Relaxed crystal structures

La2ZnRhO6 (P21/c), relaxed in r2SCAN:
{"group": "P2_1/c", "cell": {"a": 5.586, "b": 5.675, "c": 9.613, "beta": 125.11}, "sites": [["La", "4e", 0.2367, 0.0476, 0.7486], ["Zn", "2a", 0, 0, 0], ["Rh", "2d", 0.5, 0, 0.5], ["O", "4e", 0.1598, 0.2062, 0.4523], ["O", "4e", 0.2572, 0.7151, 0.4555], ["O", "4e", 0.3405, 0.0192, 0.2551]]}

NaRh2O4 (Pnma), relaxed in r2SCAN:
{"group": "Pnma", "cell": {"a": 8.986, "b": 3.054, "c": 10.677}, "sites": [["Na", "4c", 0.2379, 0.25, 0.1564], ["Rh", "4c", 0.0563, 0.25, 0.383], ["Rh", "4c", 0.0869, 0.25, 0.8976], ["O", "4c", 0.0831, 0.25, 0.5705], ["O", "4c", 0.3028, 0.25, 0.8374], ["O", "4c", 0.3827, 0.25, 0.5211], ["O", "4c", 0.4685, 0.25, 0.2883]]}

CoRh2O4 (Fd-3m), relaxed in r2SCAN:
{"group": "Fd-3m", "origin": 2, "cell": {"a": 8.503}, "sites": [["Co", "8a", 0.125, 0.125, 0.125], ["Rh", "16d", 0.5, 0.5, 0.5], ["O", "32e", 0.2592, 0.2592, 0.2592]]}

CoRh2O4 (Fd-3m), relaxed in PBE0:
{"group": "Fd-3m", "origin": 2, "cell": {"a": 8.496}, "sites": [["Co", "8a", 0.125, 0.125, 0.125], ["Rh", "16d", 0.5, 0.5, 0.5], ["O", "32e", 0.2607, 0.2607, 0.2607]]}

Sr3Rh2O7 (Ccce), relaxed in r2SCAN:
{"group": "Ccce", "origin": 2, "cell": {"a": 5.479, "b": 20.893, "c": 5.479}, "sites": [["Sr", "4a", 0, 0.25, 0.25], ["Sr", "8f", 0, 0.0634, 0.25], ["Rh", "8f", 0, 0.6527, 0.25], ["O", "4b", 0, 0.25, 0.75], ["O", "8f", 0, 0.5561, 0.25], ["O", "16i", 0.1957, 0.1536, 0.0543]]}

Sr8Rh3RuO16 (I-4), relaxed in r2SCAN:
{"group": "I-4", "cell": {"a": 5.456, "c": 25.8}, "sites": [["Sr", "4e", 0, 0, 0.1755], ["Sr", "4e", 0, 0, 0.3245], ["Sr", "4f", 0, 0.5, 0.0741], ["Sr", "4f", 0, 0.5, 0.5735], ["Rh", "2a", 0, 0, 0], ["Rh", "2b", 0, 0, 0.5], ["Rh", "2c", 0, 0.5, 0.25], ["Ru", "2d", 0, 0.5, 0.75], ["O", "4e", 0, 0, 0.08], ["O", "4e", 0, 0, 0.42], ["O", "4f", 0, 0.5, 0.1694], ["O", "4f", 0, 0.5, 0.6714], ["O", "8g", 0.2033, 0.2119, 0.75], ["O", "8g", 0.2011, 0.2989, 0]]}

Sr3Rh2O7 (Pbcn), relaxed in r2SCAN:
{"group": "Pbcn", "cell": {"a": 20.879, "b": 5.483, "c": 5.481}, "sites": [["Sr", "4c", 0, 0.2525, 0.25], ["Sr", "8d", 0.1866, 0.2498, 0.2572], ["Rh", "8d", 0.0972, 0.7504, 0.2515], ["O", "4c", 0, 0.7387, 0.25], ["O", "8d", 0.1938, 0.7555, 0.2522], ["O", "8d", 0.0981, 0.5538, 0.5554], ["O", "8d", 0.0948, 0.9461, 0.9474]]}
